Relaxed crystal structures

Ti6C5 (P-3m1), relaxed in r2SCAN:
{"group": "P-3m1", "cell": {"a": 3.081, "c": 14.758}, "sites": [["C", "1a", 0, 0, 0], ["Ti", "2d", "1/3", "2/3", 0.0828], ["C", "2d", "2/3", "1/3", 0.1691], ["Ti", "2c", 0, 0, 0.2478], ["C", "2d", "1/3", "2/3", 0.3407], ["Ti", "2d", "2/3", "1/3", 0.4121]]}

Ti6C5 (P-3m1), relaxed in PBEsol:
{"group": "P-3m1", "cell": {"a": 3.059, "c": 14.601}, "sites": [["C", "1a", 0, 0, 0], ["Ti", "2d", "1/3", "2/3", 0.083], ["C", "2d", "2/3", "1/3", 0.1689], ["Ti", "2c", 0, 0, 0.2483], ["C", "2d", "1/3", "2/3", 0.3403], ["Ti", "2d", "2/3", "1/3", 0.4125]]}
